Relaxed structures: R-3m Bi2Te2S(0001) on C2/c GdNbO4(010)

5 cells of Bi2Te2S(0001) on 3 of GdNbO4(010), with [10-10] along [102]; the film is strained by +4.6% and −1.2% in the plane and −2.2% along its normal. The learned potential PET-MAD placed the film on the substrate, for up to three pairs of terminations. DFT then relaxed up to 6 Å on each side of the interface, with the rest of the substrate held and the rest of the film rigid, and the same atoms of each slab alone.

The interface (30 Bi, 24 Gd, 24 Nb, 96 O, 15 S and 30 Te atoms), relaxed in r2SCAN+rVV10:
219
Lattice="5.4927 5.3099 0 -9.7922 5.3099 0 0 0 64" pbc="T T F"
O -4.947 4.219 6.867
O 0.148 4.219 6.867
O -6.989 6.413 6.866
O -1.894 6.413 6.866
O 3.201 6.413 6.866
O -4.549 9.529 6.867
Gd -3.622 2.656 7.854
Gd 1.473 2.656 7.854
Nb -5.971 5.312 7.912
Nb -0.876 5.312 7.912
Nb 4.219 5.312 7.912
Gd -3.224 7.966 7.854
O -0.046 1.275 8.733
O -7.194 4.035 8.728
O -2.099 4.035 8.728
O 2.996 4.035 8.728
O -4.743 6.585 8.733
O 0.352 6.585 8.733
O -4.59 3.988 9.544
O 0.505 3.988 9.544
O -7.348 6.632 9.543
O -2.253 6.632 9.543
O 2.842 6.632 9.543
O -4.192 9.298 9.544
Nb -8.519 5.311 10.315
Nb -3.424 5.311 10.315
Nb 1.671 5.312 10.315
Gd -1.073 2.656 10.558
Gd -5.771 7.965 10.558
Gd -0.675 7.966 10.558
O 0.057 0.846 11.433
O -7.301 4.465 11.431
O -2.206 4.465 11.431
O 2.889 4.465 11.431
O -4.641 6.155 11.433
O 0.454 6.156 11.433
O -2.429 1.815 12.307
O -4.816 3.495 12.307
O 0.279 3.495 12.307
O -7.126 7.125 12.307
O -2.031 7.125 12.307
O -4.418 8.805 12.307
Gd -5.971 5.31 13.202
Gd -0.876 5.31 13.202
Gd 4.219 5.31 13.202
Nb -3.622 2.655 13.449
Nb 1.473 2.655 13.449
Nb -3.225 7.965 13.449
O 0.322 1.356 14.27
O -2.472 3.954 14.27
O 2.623 3.954 14.27
O -4.375 6.666 14.27
O 0.72 6.666 14.27
O -2.074 9.264 14.27
O -2.226 1.356 14.975
O -5.019 3.954 14.975
O 0.076 3.954 14.975
O -6.923 6.665 14.975
O -1.828 6.666 14.975
O -4.621 9.264 14.975
Nb -1.075 2.655 15.796
Nb -5.772 7.965 15.796
Nb -0.677 7.965 15.796
Gd -8.518 5.31 16.042
Gd -3.424 5.31 16.042
Gd 1.671 5.31 16.042
O 0.119 1.815 16.937
O -2.268 3.495 16.937
O 2.826 3.495 16.937
O -4.579 7.125 16.937
O 0.517 7.125 16.937
O -1.871 8.805 16.937
O -4.777 4.47 17.814
O 0.318 4.47 17.814
O -7.165 6.15 17.814
O -2.07 6.15 17.814
O 3.025 6.15 17.814
O -4.38 9.78 17.814
Gd -3.622 2.655 18.71
Gd 1.473 2.655 18.71
Gd -3.225 7.965 18.71
Nb -5.971 5.31 18.956
Nb -0.876 5.31 18.956
Nb 4.219 5.31 18.956
O -0.123 1.299 19.777
O -7.122 4.01 19.777
O -2.027 4.011 19.777
O 3.068 4.011 19.777
O -4.82 6.609 19.777
O 0.275 6.609 19.777
O -4.574 4.011 20.482
O 0.521 4.011 20.482
O -7.368 6.609 20.482
O -2.273 6.609 20.482
O 2.822 6.609 20.482
O -4.176 9.321 20.482
Nb -8.518 5.31 21.303
Nb -3.424 5.31 21.303
Nb 1.671 5.31 21.303
Gd -1.075 2.655 21.549
Gd -5.772 7.965 21.549
Gd -0.677 7.965 21.549
O 0.08 0.84 22.445
O -7.325 4.47 22.445
O -2.23 4.47 22.445
O 2.865 4.47 22.445
O -4.617 6.15 22.445
O 0.478 6.15 22.445
O -2.429 1.808 23.325
O -4.817 3.504 23.331
O 0.273 3.501 23.35
O -7.123 7.12 23.343
O -2.027 7.116 23.343
O -4.419 8.809 23.332
Gd -5.971 5.307 24.222
Gd -0.877 5.311 24.229
Gd 4.218 5.311 24.216
Nb -3.62 2.656 24.463
Nb 1.475 2.654 24.479
Nb -3.23 7.963 24.472
O 0.293 1.351 25.257
O -2.442 3.954 25.257
O 2.65 3.961 25.256
O -4.405 6.661 25.26
O 0.689 6.669 25.25
O -2.045 9.263 25.253
O -2.31 1.37 26.013
O -4.941 3.952 26.028
O -4.53 9.239 26.028
O 0.162 3.942 26.077
O -7.017 6.687 26.057
O -1.908 6.667 26.061
Nb -1.083 2.647 26.834
Nb -5.769 7.966 26.835
Nb -0.674 7.969 26.827
Gd -8.529 5.298 27.003
Gd -3.433 5.298 27.013
Gd 1.689 5.331 27.005
O -0.111 1.554 27.923
O -2.113 3.675 27.929
O 3.056 3.756 27.92
O -4.782 6.895 27.931
O 0.367 6.948 27.917
O -1.685 9.021 27.92
Te -5.213 4.507 30.433
Te -1.11 5.582 30.43
Te 3.019 6.564 30.416
Te -3.904 8.817 30.444
Te 1.747 2.354 30.466
Bi 3.504 4.142 32.148
Bi 0.667 7.34 32.12
Bi -0.655 3.103 32.169
Bi -7.647 5.224 32.206
Bi -3.477 6.26 32.198
S -0.145 0.676 33.864
S -2.977 3.883 33.858
S 1.082 4.809 33.857
S -5.793 6.995 33.908
S -1.67 8.056 33.901
Bi 1.613 2.415 35.578
Bi -5.361 4.538 35.578
Bi -1.206 5.601 35.578
Bi 2.95 6.663 35.578
Bi -4.024 8.786 35.578
Te -0.765 3.131 37.319
Te 3.39 4.193 37.319
Te -7.739 5.255 37.319
Te -3.583 6.317 37.319
Te 0.572 7.379 37.319
Te -0.172 0.638 40.398
Te -2.99 3.824 40.398
Te 1.165 4.886 40.398
Te -5.809 7.01 40.398
Te -1.653 8.072 40.398
Bi 1.611 2.414 42.137
Bi -5.363 4.538 42.137
Bi -1.208 5.6 42.137
Bi 2.948 6.662 42.137
Bi -4.026 8.786 42.137
S -0.713 3.124 43.838
S 3.443 4.186 43.838
S -7.686 5.248 43.838
S -3.531 6.31 43.838
S 0.625 7.372 43.838
Bi -0.218 0.645 45.544
Bi -3.037 3.83 45.544
Bi 1.119 4.893 45.544
Bi -5.855 7.016 45.544
Bi -1.699 8.078 45.544
Te 1.559 2.423 47.285
Te -5.414 4.547 47.285
Te -1.259 5.609 47.285
Te 2.897 6.671 47.285
Te -4.077 8.795 47.285
Te -0.666 3.116 50.364
Te 3.49 4.178 50.364
Te -7.639 5.24 50.364
Te -3.484 6.302 50.364
Te 0.672 7.364 50.364
Bi -0.22 0.644 52.104
Bi -3.039 3.83 52.104
Bi 1.117 4.892 52.104
Bi -5.857 7.016 52.104
Bi -1.702 8.078 52.104
S 1.564 2.424 53.794
S -5.41 4.548 53.794
S -1.255 5.61 53.794
S 2.901 6.672 53.794
S -4.073 8.796 53.794
Bi -0.782 3.136 55.512
Bi 3.373 4.198 55.512
Bi -7.756 5.26 55.512
Bi -3.601 6.322 55.512
Bi 0.555 7.384 55.512
Te -0.349 0.665 57.249
Te -3.168 3.851 57.249
Te 0.988 4.913 57.249
Te -5.986 7.037 57.249
Te -1.83 8.099 57.249

The strained slab of R-3m Bi2Te2S(0001) alone (30 Bi, 15 S and 30 Te atoms), relaxed in r2SCAN+rVV10:
75
Lattice="5.4927 5.3099 0 -9.7922 5.3099 0 0 0 40.32" pbc="T T F"
Te -2.421 1.324 6.758
Te 1.735 2.385 6.757
Te -5.239 4.507 6.757
Te -1.082 5.567 6.753
Te -3.9 8.755 6.757
Bi -0.653 3.103 8.49
Bi 3.503 4.164 8.489
Bi -7.627 5.226 8.49
Bi -3.469 6.288 8.488
Bi 0.685 7.35 8.491
S -0.187 0.626 10.204
S -3.004 3.812 10.205
S 1.152 4.873 10.203
S -5.821 6.997 10.204
S -1.665 8.059 10.205
Bi 1.602 2.396 11.897
Bi -5.371 4.52 11.897
Bi -1.216 5.582 11.897
Bi 2.94 6.644 11.897
Bi -4.034 8.768 11.897
Te -0.776 3.113 13.638
Te 3.38 4.175 13.638
Te -7.749 5.237 13.638
Te -3.594 6.299 13.638
Te 0.562 7.361 13.638
Te -0.182 0.62 16.717
Te -3.001 3.806 16.717
Te 1.155 4.868 16.717
Te -5.819 6.992 16.717
Te -1.663 8.054 16.717
Bi 1.6 2.396 18.456
Bi -5.374 4.52 18.456
Bi -1.218 5.582 18.456
Bi 2.937 6.644 18.456
Bi -4.036 8.768 18.456
S -0.723 3.106 20.157
S 3.433 4.168 20.157
S -7.697 5.23 20.157
S -3.541 6.292 20.157
S 0.614 7.354 20.157
Bi -0.229 0.626 21.863
Bi -3.047 3.812 21.863
Bi 1.109 4.874 21.863
Bi -5.865 6.998 21.863
Bi -1.71 8.06 21.863
Te 1.549 2.405 23.604
Te -5.425 4.529 23.604
Te -1.269 5.591 23.604
Te 2.886 6.653 23.604
Te -4.088 8.777 23.604
Te -0.676 3.098 26.683
Te 3.48 4.16 26.683
Te -7.65 5.222 26.683
Te -3.494 6.284 26.683
Te 0.661 7.346 26.683
Bi -0.231 0.626 28.422
Bi -3.049 3.812 28.422
Bi 1.106 4.874 28.422
Bi -5.867 6.998 28.422
Bi -1.712 8.06 28.422
S 1.553 2.406 30.112
S -5.42 4.53 30.112
S -1.265 5.592 30.112
S 2.89 6.654 30.112
S -4.083 8.778 30.112
Bi -0.793 3.118 31.831
Bi 3.363 4.18 31.831
Bi -7.766 5.242 31.831
Bi -3.611 6.304 31.831
Bi 0.545 7.366 31.831
Te -0.36 0.647 33.567
Te -3.178 3.833 33.567
Te 0.978 4.895 33.567
Te -5.996 7.019 33.567
Te -1.841 8.081 33.567
